Relaxed structures from a DFT study of the reaction GeH4(g) → GeH3* + H* (dissociative adsorption; GeH3 goes to the Ga adatom and H to the N rest atom) at an adatom and the nearest rest atom (bare Ga and bare N) on clean GaN(000-1)-2×2 with Ga adatoms

They can include metastable forms and reference structures, such as a clean host or a free molecule. Learned potentials proposed many of the starting structures, and made any amorphous part.

A slab (Ga51H18N51), relaxed in r2SCAN+rVV10 with the first 45 atoms held:
120
Lattice="11.0051 0 0 -5.5026 9.5307 0 0 0 30" pbc="T T F"
H 0.884 0.057 6
H 2.359 0.795 6
H 7.762 2.325 6
H 6.386 3.234 6
H 7.861 3.972 6
H 2.26 5.502 6
H 0.884 6.411 6
H 2.359 7.149 6
H -3.243 8.679 6
N 1.834 0 6.337
N 7.337 3.177 6.337
N 1.834 6.354 6.337
H 7.337 0 6.707
H -0.917 1.588 6.707
H 4.586 1.588 6.707
H 1.834 3.177 6.707
H -0.917 4.765 6.707
H 4.585 4.765 6.707
H -3.668 6.354 6.707
H -0.917 7.942 6.707
H 4.585 7.942 6.707
Ga 1.834 0 8.277
Ga 7.337 0 8.277
Ga -0.917 1.588 8.277
Ga 4.586 1.588 8.277
Ga 1.834 3.177 8.277
Ga 7.337 3.177 8.277
Ga -0.917 4.765 8.277
Ga 4.585 4.765 8.277
Ga -3.668 6.354 8.277
Ga 1.834 6.354 8.277
Ga -0.917 7.942 8.277
Ga 4.585 7.942 8.277
N 3.668 0 8.915
N 9.171 0 8.915
N 0.917 1.588 8.915
N 6.42 1.588 8.915
N -1.834 3.177 8.915
N 3.668 3.177 8.915
N 0.917 4.765 8.915
N 6.42 4.765 8.915
N -1.834 6.354 8.915
N 3.668 6.354 8.915
N -4.585 7.942 8.915
N 0.917 7.942 8.915
Ga 9.168 0.005 10.854
Ga 0.919 1.586 10.854
Ga 6.427 1.59 10.867
Ga 3.666 3.182 10.854
Ga 9.165 3.171 10.867
Ga 0.925 4.767 10.867
Ga 6.421 4.763 10.854
Ga 3.663 6.348 10.866
Ga -1.837 6.358 10.854
Ga -4.578 7.944 10.867
Ga 0.919 7.94 10.854
Ga -1.84 9.525 10.866
N 1.828 0.01 11.522
N -0.905 1.589 11.516
N 4.586 1.587 11.469
N 1.828 3.166 11.516
N 7.331 3.187 11.522
N -0.916 4.764 11.469
N 4.598 4.766 11.516
N 7.33 6.343 11.516
N 1.828 6.364 11.522
N -0.905 7.943 11.516
N 4.586 7.941 11.469
N 1.828 9.52 11.516
Ga 4.586 1.588 13.393
Ga -0.917 4.765 13.393
Ga 4.586 7.942 13.393
Ga 1.821 0.023 13.475
Ga -0.891 1.588 13.47
Ga 1.821 3.154 13.47
Ga 7.324 3.2 13.475
Ga 4.612 4.765 13.47
Ga 7.324 6.331 13.47
Ga 1.821 6.376 13.475
Ga -0.891 7.942 13.47
Ga 1.821 9.507 13.47
N 3.67 0.002 14.033
N 6.418 1.588 14.032
N -1.832 3.178 14.033
N 3.67 3.175 14.031
N 0.915 4.765 14.033
N -1.833 6.352 14.031
N 3.67 6.355 14.032
N 6.417 7.942 14.032
N 3.67 9.529 14.031
N 0.917 1.589 14.27
N 6.42 4.766 14.269
N 0.917 7.942 14.27
Ga 3.73 0.105 15.953
Ga 6.298 1.588 15.953
Ga 3.729 3.071 15.952
Ga -1.773 3.282 15.953
Ga 0.795 4.765 15.953
Ga -1.773 6.248 15.952
Ga 3.73 6.459 15.953
Ga 6.298 7.941 15.953
Ga 3.729 9.425 15.952
Ga 0.917 1.588 16.358
Ga 6.42 4.765 16.358
Ga 0.917 7.942 16.358
N 4.585 1.589 16.644
N -0.917 4.766 16.644
N 4.585 7.942 16.644
N 7.397 0.103 16.72
N 9.968 1.588 16.719
N 7.397 3.073 16.72
N 1.894 3.28 16.719
N 4.466 4.765 16.72
N 1.894 6.249 16.72
N -3.608 6.457 16.72
N -1.037 7.942 16.72
N -3.608 9.426 16.719
Ga 8.254 1.588 17.659
Ga 2.751 4.765 17.659
Ga -2.751 7.942 17.659

A slab (Ga51GeH22N51), relaxed in r2SCAN+rVV10 with the first 45 atoms held:
125
Lattice="11.0051 0 0 -5.5026 9.5307 0 0 0 30" pbc="T T F"
H 0.884 0.057 6
H 2.359 0.795 6
H 7.762 2.325 6
H 6.386 3.234 6
H 7.861 3.972 6
H 2.26 5.502 6
H 0.884 6.411 6
H 2.359 7.149 6
H -3.243 8.679 6
N 1.834 0 6.337
N 7.337 3.177 6.337
N 1.834 6.354 6.337
H 7.337 0 6.707
H -0.917 1.588 6.707
H 4.586 1.588 6.707
H 1.834 3.177 6.707
H -0.917 4.765 6.707
H 4.585 4.765 6.707
H -3.668 6.354 6.707
H -0.917 7.942 6.707
H 4.585 7.942 6.707
Ga 1.834 0 8.277
Ga 7.337 0 8.277
Ga -0.917 1.588 8.277
Ga 4.586 1.588 8.277
Ga 1.834 3.177 8.277
Ga 7.337 3.177 8.277
Ga -0.917 4.765 8.277
Ga 4.585 4.765 8.277
Ga -3.668 6.354 8.277
Ga 1.834 6.354 8.277
Ga -0.917 7.942 8.277
Ga 4.585 7.942 8.277
N 3.668 0 8.915
N 9.171 0 8.915
N 0.917 1.588 8.915
N 6.42 1.588 8.915
N -1.834 3.177 8.915
N 3.668 3.177 8.915
N 0.917 4.765 8.915
N 6.42 4.765 8.915
N -1.834 6.354 8.915
N 3.668 6.354 8.915
N -4.585 7.942 8.915
N 0.917 7.942 8.915
Ga 9.168 0.005 10.854
Ga 0.919 1.586 10.854
Ga 6.428 1.589 10.865
Ga 3.666 3.182 10.853
Ga 9.165 3.171 10.866
Ga 0.924 4.768 10.866
Ga 6.421 4.763 10.854
Ga 3.663 6.349 10.866
Ga -1.837 6.359 10.854
Ga -4.578 7.945 10.866
Ga 0.919 7.939 10.854
Ga -1.839 9.524 10.865
N 1.83 0.01 11.523
N -0.905 1.589 11.517
N 4.587 1.585 11.466
N 1.827 3.166 11.513
N 7.331 3.186 11.522
N -0.917 4.764 11.469
N 4.598 4.766 11.513
N 7.33 6.344 11.516
N 1.828 6.364 11.521
N -0.904 7.943 11.519
N 4.587 7.942 11.469
N 1.827 9.52 11.519
Ga 4.586 1.588 13.387
Ga -0.915 4.766 13.393
Ga 4.584 7.94 13.393
Ga 1.821 0.024 13.476
Ga -0.891 1.588 13.47
Ga 1.819 3.155 13.466
Ga 7.323 3.2 13.474
Ga 4.611 4.768 13.466
Ga 7.324 6.331 13.469
Ga 1.823 6.374 13.475
Ga -0.889 7.942 13.473
Ga 1.821 9.505 13.473
N 3.672 0.004 14.039
N 6.415 1.587 14.038
N -1.834 3.179 14.035
N 3.671 3.171 14.018
N 0.913 4.765 14.032
N -1.833 6.352 14.034
N 3.67 6.357 14.033
N 6.418 7.943 14.034
N 3.669 9.529 14.034
N 0.917 1.589 14.267
N 6.42 4.765 14.265
N 0.919 7.94 14.276
Ga 3.717 3.094 15.933
Ga 3.729 0.106 15.957
Ga 6.299 1.589 15.955
Ga -1.773 3.286 15.954
Ga 0.808 4.758 15.956
Ga -1.771 6.246 15.953
Ga 3.729 6.442 15.958
Ga 6.294 7.943 15.954
Ga 3.73 9.42 15.953
Ga 6.402 4.768 16.345
Ga 0.925 1.604 16.351
Ga 0.926 7.926 16.364
N -0.911 4.766 16.646
N 4.582 7.935 16.647
N 7.393 0.103 16.725
N 4.578 1.604 16.65
N 9.971 1.588 16.718
N 7.392 3.074 16.726
N 1.899 3.284 16.722
N 4.461 4.76 16.723
N 1.901 6.236 16.744
N -3.61 6.455 16.718
N -1.034 7.945 16.725
N -3.608 9.43 16.724
Ga 8.263 1.587 17.655
Ga 2.75 4.757 17.701
Ga -2.755 7.937 17.654
H 4.378 2.358 18.628
H 3.071 4.371 19.465
Ge 4.224 3.293 19.846
H 5.4 4.207 20.152
H 3.634 2.709 21.129

A slab (Ga51GeH22N51), relaxed in r2SCAN+rVV10 with the first 45 atoms held:
125
Lattice="11.0051 0 0 -5.5026 9.5307 0 0 0 30" pbc="T T F"
H 0.884 0.057 6
H 2.359 0.795 6
H 7.762 2.325 6
H 6.386 3.234 6
H 7.861 3.972 6
H 2.26 5.502 6
H 0.884 6.411 6
H 2.359 7.149 6
H -3.243 8.679 6
N 1.834 0 6.337
N 7.337 3.177 6.337
N 1.834 6.354 6.337
H 7.337 0 6.707
H -0.917 1.588 6.707
H 4.586 1.588 6.707
H 1.834 3.177 6.707
H -0.917 4.765 6.707
H 4.585 4.765 6.707
H -3.668 6.354 6.707
H -0.917 7.942 6.707
H 4.585 7.942 6.707
Ga 1.834 0 8.277
Ga 7.337 0 8.277
Ga -0.917 1.588 8.277
Ga 4.586 1.588 8.277
Ga 1.834 3.177 8.277
Ga 7.337 3.177 8.277
Ga -0.917 4.765 8.277
Ga 4.585 4.765 8.277
Ga -3.668 6.354 8.277
Ga 1.834 6.354 8.277
Ga -0.917 7.942 8.277
Ga 4.585 7.942 8.277
N 3.668 0 8.915
N 9.171 0 8.915
N 0.917 1.588 8.915
N 6.42 1.588 8.915
N -1.834 3.177 8.915
N 3.668 3.177 8.915
N 0.917 4.765 8.915
N 6.42 4.765 8.915
N -1.834 6.354 8.915
N 3.668 6.354 8.915
N -4.585 7.942 8.915
N 0.917 7.942 8.915
Ga 9.168 0.005 10.854
Ga 0.919 1.586 10.854
Ga 6.428 1.59 10.866
Ga 3.666 3.182 10.854
Ga 9.165 3.171 10.867
Ga 0.924 4.767 10.867
Ga 6.421 4.763 10.854
Ga 3.663 6.349 10.866
Ga -1.837 6.359 10.854
Ga -4.578 7.944 10.867
Ga 0.919 7.94 10.854
Ga -1.839 9.524 10.866
N 1.829 0.01 11.523
N -0.905 1.589 11.517
N 4.587 1.586 11.467
N 1.827 3.166 11.514
N 7.331 3.186 11.522
N -0.917 4.764 11.469
N 4.598 4.766 11.514
N 7.33 6.344 11.516
N 1.828 6.364 11.521
N -0.904 7.943 11.519
N 4.587 7.942 11.469
N 1.827 9.52 11.519
Ga 4.586 1.588 13.389
Ga -0.915 4.765 13.393
Ga 4.584 7.941 13.393
Ga 1.822 0.023 13.476
Ga -0.891 1.588 13.47
Ga 1.82 3.155 13.468
Ga 7.323 3.199 13.476
Ga 4.611 4.767 13.467
Ga 7.324 6.331 13.47
Ga 1.822 6.375 13.474
Ga -0.889 7.942 13.473
Ga 1.82 9.506 13.474
N 3.672 0.003 14.038
N 6.416 1.587 14.039
N -1.833 3.179 14.034
N 3.671 3.172 14.021
N 0.913 4.766 14.031
N -1.833 6.352 14.033
N 3.67 6.357 14.031
N 6.418 7.942 14.034
N 3.669 9.529 14.033
N 0.917 1.588 14.267
N 6.42 4.766 14.266
N 0.918 7.94 14.275
Ga 3.722 3.084 15.939
Ga 3.731 0.11 15.958
Ga 6.293 1.589 15.958
Ga -1.772 3.286 15.954
Ga 0.806 4.759 15.955
Ga -1.77 6.245 15.952
Ga 3.73 6.447 15.955
Ga 6.294 7.943 15.954
Ga 3.731 9.421 15.952
Ga 0.924 1.601 16.348
Ga 6.405 4.767 16.348
Ga 0.924 7.93 16.362
N -0.911 4.765 16.647
N 4.582 7.937 16.647
N 7.394 0.102 16.724
N 4.579 1.601 16.657
N 9.971 1.588 16.718
N 7.394 3.074 16.726
N 1.898 3.284 16.718
N 4.461 4.764 16.717
N 1.901 6.238 16.74
N -3.61 6.455 16.718
N -1.034 7.943 16.724
N -3.608 9.43 16.725
Ga 8.26 1.587 17.653
Ga 2.757 4.756 17.686
Ga -2.754 7.936 17.652
H 3.018 1.763 19.449
H 5.228 3.037 19.423
H 3.064 4.234 19.483
Ge 3.828 2.922 19.981
H 3.769 3.054 21.499
